Relaxed structures from a DFT study of these cases:
- an O vacancy with added 2 H near the interface of amorphous Al2O3 on amorphous InGaZnO4
- an O vacancy near the interface of amorphous Al2O3 on amorphous InGaZnO4

They can include metastable forms and reference structures, such as a clean host or a free molecule. Learned potentials proposed many of the starting structures, and made any amorphous part.

A periodic cell (Al52Ga20H2In20O157Zn20, charge +4), relaxed in HSE06:
271
Lattice="11 0 0 0 11 0 0 0 25.6374" pbc="T T T"
O 7.573 9.451 0.248
O 0.203 9.847 0.213
Ga 8.355 3.718 0.279
O 5.516 7.114 0.254
In 2.545 3.955 0.529
Zn 3.513 0.535 0.7
Zn 6.951 0.184 0.865
O 8.913 5.341 1.024
Ga 5.641 5.287 1.068
In 10.908 6.088 1.056
In 3.512 7.516 1.089
O 1.351 7.673 1.063
In 9.4 9.038 1.058
O 5.846 3.238 1.238
O 3.799 5.397 1.309
O 3.029 2.202 1.648
O 9.121 2.687 1.614
Zn 0.03 2.844 1.644
O 3.289 9.798 1.609
O 0.344 0.902 1.701
Zn 1.412 9.65 1.82
O 0.931 4.5 2.084
O 5.742 0.296 2.413
O 8.692 10.601 2.412
O 9.651 7.506 2.475
Ga 5.744 2.122 2.623
O 6.346 5.662 2.793
Zn 8.403 5.807 2.885
O 4.296 7.716 3.047
Ga 10.274 0.284 3.055
Ga 2.802 2.041 3.456
Zn 8.831 2.881 3.511
O 0.329 9.719 3.452
In 4.197 9.899 3.513
O 1.077 6.722 3.682
O 7.129 2.099 3.831
O 4.546 2.71 3.914
Zn 4.967 4.731 3.937
Ga 1.338 4.891 3.931
Ga 10.731 7.948 3.923
O 2.849 0.389 4.191
O 1.488 3.025 4.214
O 9.299 4.593 4.208
In 7.306 10.951 4.176
Zn 2.895 7.119 4.291
In 5.997 7.386 4.296
O 10.05 1.453 4.445
O 5.95 9.434 4.483
O 3.186 5.173 4.571
O 7.873 6.951 4.977
Zn 1.52 10.184 5.019
O 2.921 8.858 5.106
Ga 5.71 2.5 5.511
O 6.158 4.309 5.474
O 8.711 10.093 5.458
Zn 0.15 2.97 5.638
O 10.605 8.141 5.71
O 0.868 4.946 5.897
In 8.265 5.063 5.904
O 6.566 0.971 5.976
O 4.978 6.893 6.09
In 9.739 0.563 6.43
In 2.791 4.167 6.46
In 8.624 8.271 6.531
O 4.168 2.467 6.633
Zn 0.268 6.588 6.702
O 0.757 10.774 6.712
In 3.846 8.383 6.924
O 9.777 2.621 7.01
Zn 2.793 1.008 7.065
O 1.536 2.559 7.12
Zn 5.659 5.458 7.29
O 9.369 6.369 7.338
O 4.133 10.476 7.306
O 1.714 7.766 7.596
O 7.433 4.449 7.71
In 6.355 10.885 7.685
O 7.057 8.894 7.796
Ga 0.793 9.366 7.907
O 8.442 0.477 8.119
O 4.029 4.613 8.1
In 8.089 2.591 8.437
Ga 4.436 2.761 8.574
O 6.098 1.935 8.683
In 0.244 3.037 8.721
O 10.118 9.134 8.684
Zn 8.512 5.565 8.946
O 4.19 8.405 9.03
O 3.315 1.244 9.145
O 5.963 6.191 9.178
Ga 3.872 10.307 9.207
O 1.955 9.837 9.341
O 9.425 3.838 9.556
Zn 2.24 7.708 9.553
In 6.299 8.205 9.609
O 10.908 1.229 9.712
O 5.681 10.454 9.823
O 1.695 3.929 9.882
In 9.357 10.92 9.931
Ga 4.631 5.348 10.109
Zn 1.619 0.549 10.156
O 8.324 7.078 10.211
Ga 9.966 7.947 10.152
O 4.522 3.483 10.378
O 0.492 7.012 10.374
Zn 6.158 1.323 10.579
O 8.111 1.491 10.617
O 3.2 6.475 10.705
Ga 2.833 3.007 11.078
O 9.711 9.397 11.342
In 9.31 2.873 11.533
In 1.259 5.405 11.455
O 2.193 1.421 11.742
Zn 7.507 6.221 11.85
O 5.439 5.978 11.868
Ga 4.242 7.59 11.897
O 5.933 8.514 11.931
O 3.426 9.438 11.864
O 0.028 3.746 12.066
O 5.364 1.304 12.319
O 2.738 4.215 12.44
O 8.25 4.53 12.396
Zn 5.08 10.394 12.379
O 10.189 1.262 12.925
Ga 1.036 1.3 13.145
Zn 4.269 4.963 13.109
Ga 9.796 8.887 13.108
O 8.336 7.649 13.268
Ga 2.333 9.168 13.347
O 3.31 7.398 13.463
O 0.578 8.318 13.47
O 0.727 5.628 13.613
Ga 6.72 8.389 13.714
Ga 5.964 2.189 13.762
Al 0.178 4.009 13.771
O 5.886 4.073 13.929
Al 8.034 4.072 14.044
O 1.569 10.778 14.021
O 7.79 2.312 14.076
O 6.313 10.133 14.061
O 1.124 2.668 14.376
Al 0.743 6.981 14.637
O 9.487 9.906 14.617
In 9.342 1.031 14.819
O 9.711 3.99 14.826
O 3.161 9.208 15.145
O 4.049 5.66 15.187
O 5.86 7.369 15.168
Al 5.74 5.328 15.266
O 7.581 5.307 15.336
Al 3.681 7.478 15.268
O 5.319 1.447 15.374
O 10.28 7.184 15.617
Al 6.22 10.908 15.625
O 2.032 6.796 15.794
Al 1.989 10.39 15.752
O 3.128 3.401 15.94
Al 9.882 8.917 16.024
Al 1.535 2.536 16.113
Al 2.591 5.097 16.149
Al 8.747 6.485 16.118
O 7.803 0.451 16.242
O 2.264 0.981 16.393
O 10.572 1.946 16.443
O 8.23 8.168 16.427
Al 4.593 2.665 16.487
O 0.89 4.32 16.516
O 0.483 9.603 16.474
Al 10.218 3.735 16.565
O 5.717 4.052 16.595
O 5.636 9.675 16.722
Al 6.469 8.031 16.926
Al 7.286 4.517 17.159
O 9.099 5.074 17.247
O 4.216 7.65 17.353
O 6.905 6.219 17.627
O 2.766 10.099 17.697
O 7.767 2.898 17.835
Al 4.308 9.357 17.834
Al 7.801 1.063 17.87
O 2.851 5.264 17.938
O 4.304 1.885 18.015
Al 2.65 0.989 18.233
O 1.568 2.546 18.173
H 8.709 3.013 18.224
Al 1.074 9.468 18.178
O 10.095 3.324 18.457
Al 3.079 6.895 18.506
Al 10.91 1.714 18.584
Al 1.533 4.3 18.613
O 6.42 0.447 18.702
O 9.33 0.704 18.682
O 1.57 7.816 18.662
O 6.804 8.479 18.706
O 10.327 8.925 18.734
O 0.894 0.165 18.84
Al 9.671 4.947 19.116
O 0.297 5.546 19.055
Al 7.338 6.911 19.247
Al 10.903 7.309 19.372
O 9.053 6.591 19.461
Al 5.101 1.431 19.559
O 4.597 9.478 19.581
Al 9.508 10.213 19.653
Al 6.361 9.899 19.816
O 3.345 0.852 19.993
O 3.733 6.643 20.167
O 0.384 1.93 20.444
O 2.062 4.188 20.392
O 6.234 6.104 20.381
O 6.057 2.823 20.473
O 8.003 10.148 20.487
H 9.297 3.204 20.572
Al 0.943 0.202 20.73
O 9.111 4.147 20.692
O 2 9.741 20.792
O 5.66 0.341 20.994
Al 3.73 10.315 20.992
Al 6.015 4.498 21.11
O 0.296 7.372 21.08
O 10.418 10.374 21.097
Al 3.033 5.414 21.205
Al 5.082 7.418 21.233
O 6.335 8.665 21.411
Al 1.3 2.984 21.457
Al 6.627 1.652 21.812
O 4.373 4.443 21.845
Al 1.765 8.25 21.811
O 3.672 8.489 21.979
Al 0.311 5.907 22.134
Al 7.642 9.606 22.125
O 8.24 2.303 22.338
O 2.038 6.313 22.339
O 0.964 0.45 22.527
O 0.319 4.071 22.487
Al 8.776 4.181 22.541
O 7.089 4.768 22.501
O 2.56 2.455 22.619
O 9.661 5.968 22.778
O 3.839 10.971 22.784
O 9.082 9.026 22.948
Al 10.605 10.206 22.874
Al 4.087 3.179 23.04
O 5.114 6.715 23.002
O 7.146 0.104 23.098
O 5.54 2.167 23.158
O 0.802 8.854 23.258
Al 2.404 0.794 23.352
Al 4.158 8.114 23.641
Al 5.36 0.029 23.737
Al 9.224 7.417 23.701
Al 8.454 1.336 23.834
Al 6.455 5.825 23.786
O 9.936 0.427 24.167
O 9.315 3.732 24.225
O 7.54 7.177 24.166
O 5.424 9.259 24.172
Al 0.089 3.829 24.282
O 2.843 8.066 24.742
O 4.066 3.423 24.751
O 2.092 0.436 24.993
Al 1.03 8.374 24.999
Al 5.723 2.644 25.146
O 6.544 4.62 25.097
O 0.993 5.083 25.079
O 10.273 7.574 25.11
Al 6.549 8.293 25.148
O 7.507 1.981 25.195
O 5.218 0.821 25.327
O 0.54 2.489 25.274
Al 0.378 0.684 25.5

A periodic cell (Al52Ga20H2In20O157Zn20, charge +2), relaxed in HSE06:
271
Lattice="11 0 0 0 11 0 0 0 25.6374" pbc="T T T"
O 7.607 9.473 0.196
O 0.249 9.893 0.233
Ga 8.316 3.761 0.347
In 2.577 3.96 0.551
Zn 6.975 0.222 0.746
Zn 3.552 0.535 0.71
O 5.703 7.186 0.651
Ga 5.683 5.301 1.123
O 9.009 5.334 1.082
In 10.976 6.12 1.136
In 3.579 7.525 1.085
O 1.392 7.706 1.105
In 9.415 9.058 1.061
O 5.84 3.205 1.209
O 3.835 5.409 1.316
O 9.095 2.681 1.625
Zn 0.003 2.878 1.618
O 3.334 9.788 1.596
O 0.38 0.948 1.727
O 3.046 2.194 1.655
Zn 1.455 9.634 1.839
O 0.95 4.469 2.155
O 5.793 0.279 2.341
O 9.664 7.529 2.511
O 8.771 10.582 2.451
Ga 5.796 2.096 2.605
O 6.389 5.563 2.88
Zn 8.453 5.811 2.944
Ga 10.342 0.286 3.083
O 4.294 7.694 3.089
Ga 2.836 2.017 3.458
Zn 8.85 2.857 3.539
O 0.385 9.718 3.481
In 4.253 9.868 3.496
O 1.068 6.703 3.69
O 7.165 2.047 3.83
O 4.589 2.665 3.908
Zn 4.992 4.679 4.004
Ga 1.354 4.866 3.969
Ga 10.748 7.96 3.953
O 2.89 0.343 4.145
In 7.367 10.912 4.16
O 1.596 3.003 4.33
O 9.315 4.555 4.26
Zn 2.885 7.105 4.289
In 6.018 7.336 4.302
O 6.016 9.391 4.43
O 10.097 1.448 4.481
O 3.205 5.168 4.585
O 7.901 6.914 5.006
Zn 1.583 10.171 5.037
O 2.953 8.828 5.133
Ga 5.694 2.42 5.533
O 6.17 4.22 5.538
O 8.751 10.076 5.496
Zn 0.131 2.956 5.668
O 10.629 8.119 5.742
O 0.858 4.918 5.896
O 6.556 0.889 5.959
In 8.257 5.02 5.952
O 5.037 6.847 6.121
In 2.781 4.078 6.422
In 9.762 0.546 6.489
O 4.132 2.365 6.612
In 8.651 8.246 6.575
Zn 0.274 6.55 6.726
O 0.807 10.749 6.727
In 3.866 8.313 6.942
O 9.738 2.61 7.038
Zn 2.746 0.952 7.103
O 1.497 2.541 7.174
O 4.144 10.408 7.306
Zn 5.642 5.403 7.36
O 9.385 6.327 7.369
O 1.727 7.706 7.611
In 6.353 10.843 7.694
O 7.437 4.438 7.775
O 7.054 8.845 7.812
Ga 0.809 9.316 7.91
O 8.427 0.441 8.149
O 3.995 4.531 8.055
In 8.077 2.569 8.504
Ga 4.403 2.726 8.575
O 10.118 9.075 8.639
O 6.073 1.91 8.674
In 0.23 3.028 8.779
Zn 8.539 5.53 8.999
O 4.196 8.347 9.043
O 3.317 1.183 9.115
O 5.925 6.133 9.246
Ga 3.874 10.241 9.202
O 1.962 9.776 9.348
O 10.93 1.134 9.589
O 9.434 3.815 9.629
Zn 2.23 7.612 9.571
In 6.296 8.158 9.633
O 5.679 10.418 9.819
O 1.646 3.915 9.982
In 9.34 10.936 9.981
Zn 1.639 0.522 10.112
Ga 9.967 7.921 10.13
O 8.312 7.068 10.219
Ga 4.656 5.31 10.268
O 4.487 3.448 10.39
O 0.464 6.942 10.389
Zn 6.121 1.284 10.585
O 8.076 1.523 10.597
O 3.195 6.435 10.75
Ga 2.822 3.022 11.164
O 9.721 9.381 11.301
In 1.15 5.335 11.57
O 2.168 1.403 11.698
In 9.231 2.877 11.665
Zn 7.519 6.261 11.925
Ga 4.224 7.552 11.931
O 5.897 8.5 11.94
O 3.391 9.373 11.867
O 5.425 5.941 11.967
O 10.988 3.659 12.25
O 5.239 1.286 12.287
O 8.15 4.534 12.41
Zn 4.996 10.375 12.416
O 2.75 4.234 12.518
O 10.102 1.124 12.802
Ga 0.938 1.248 13.036
Ga 9.773 8.924 13.085
O 8.291 7.723 13.225
Zn 4.23 5.019 13.306
Ga 2.277 9.088 13.325
O 0.529 8.27 13.432
O 3.294 7.325 13.493
O 0.569 5.611 13.634
Ga 5.877 2.156 13.732
Ga 6.675 8.418 13.735
O 7.711 2.236 13.827
O 1.519 10.725 13.902
Al 0.147 3.959 14.029
O 5.844 4.024 14.094
Al 7.884 4.041 14.062
O 6.227 10.157 14.081
O 1.062 2.477 14.345
O 9.473 9.965 14.556
Al 0.629 6.97 14.653
In 9.29 1.112 14.765
O 9.529 3.709 14.817
O 3.081 9.186 15.122
O 7.582 5.437 15.192
O 5.781 7.469 15.185
O 4.057 5.653 15.323
Al 3.634 7.461 15.312
O 5.321 1.477 15.392
Al 5.787 5.365 15.47
O 10.196 7.26 15.624
Al 1.916 10.412 15.625
Al 6.197 10.936 15.659
O 1.957 6.764 15.761
O 3.09 3.382 15.907
O 0.7 4.241 16.037
Al 9.81 8.999 15.989
Al 1.46 2.48 16.088
Al 2.421 5.025 16.093
Al 8.649 6.532 16.147
O 7.828 0.378 16.208
O 2.278 0.938 16.335
O 8.176 8.286 16.363
O 0.44 9.661 16.39
O 10.597 1.867 16.529
Al 4.603 2.74 16.473
Al 9.944 3.6 16.63
O 5.758 4.09 16.789
O 5.541 9.718 16.76
Al 6.474 8.127 16.86
O 8.163 2.902 17.208
O 9.151 5.194 17.239
O 3.995 7.635 17.298
O 6.884 6.336 17.441
Al 7.371 4.465 17.457
Al 7.917 1.24 17.745
Al 4.215 9.294 17.834
O 2.724 10.101 17.77
O 2.402 5.222 17.883
O 4.303 1.9 17.964
O 1.601 2.538 18.076
Al 0.972 9.546 18.087
Al 2.652 1.005 18.161
Al 2.751 6.865 18.322
O 10.469 3.571 18.489
O 6.517 0.596 18.644
Al 10.923 1.775 18.569
O 1.317 7.864 18.563
O 10.179 9.089 18.627
O 9.323 0.875 18.749
O 6.701 8.509 18.675
O 0.848 0.168 18.836
Al 1.24 4.206 18.781
H 7.646 4.564 19.134
Al 7.241 6.898 19.14
Al 9.517 4.969 19.204
O 8.964 6.745 19.348
Al 10.671 7.446 19.274
Al 5.134 1.548 19.49
O 0.214 5.7 19.528
O 4.569 9.351 19.639
Al 9.492 10.376 19.648
Al 6.39 10.007 19.74
O 3.321 0.894 19.922
O 3.546 6.684 19.908
O 6.05 6.246 20.293
O 0.475 1.919 20.413
O 2.056 4.095 20.387
O 5.977 2.882 20.49
O 7.997 10.145 20.477
Al 0.992 0.206 20.701
Al 4.881 7.726 20.716
O 5.583 0.378 20.863
O 9.526 4.522 20.917
O 2.082 9.747 20.864
Al 3.772 10.483 20.937
Al 2.911 5.49 21.047
O 10.917 7.754 21.044
Al 5.938 4.614 21.052
O 10.434 10.42 21.103
H 10.233 8.323 21.427
O 6.237 8.698 21.415
Al 1.359 2.904 21.512
Al 10.957 5.607 21.608
O 4.285 4.619 21.788
Al 1.718 8.23 21.835
Al 6.574 1.641 21.868
O 1.652 6.36 21.911
O 3.628 8.147 22.006
Al 7.584 9.589 22.11
O 8.214 2.303 22.298
Al 8.759 4.131 22.428
O 7.099 4.822 22.408
O 1.024 0.511 22.512
O 2.704 2.424 22.596
O 0.45 3.984 22.553
O 3.884 10.885 22.754
O 9.752 5.952 22.924
O 9.093 9.009 22.889
Al 10.629 10.31 22.892
O 6.957 0.052 22.986
Al 4.109 3.358 23.035
O 5.585 2.396 23.156
Al 2.49 0.8 23.339
O 0.787 8.912 23.273
O 5.037 6.422 23.634
Al 9.287 7.414 23.748
Al 4.169 7.889 23.654
Al 6.579 5.759 23.825
Al 5.352 10.803 23.772
Al 8.711 1.728 23.912
O 9.991 0.516 24.17
O 9.319 3.55 24.178
O 7.601 7.157 24.222
O 5.377 9.098 24.248
Al 0.126 3.904 24.277
O 2.823 8.027 24.741
O 4.076 3.47 24.771
O 2.143 0.474 24.983
Al 1.043 8.394 25.016
Al 5.717 2.609 25.084
O 5.197 0.789 25.239
O 7.51 1.943 25.203
O 6.718 4.61 25.178
O 1.013 5.103 25.178
O 10.293 7.635 25.181
Al 6.574 8.22 25.221
O 0.555 2.537 25.295
Al 0.445 0.725 25.522
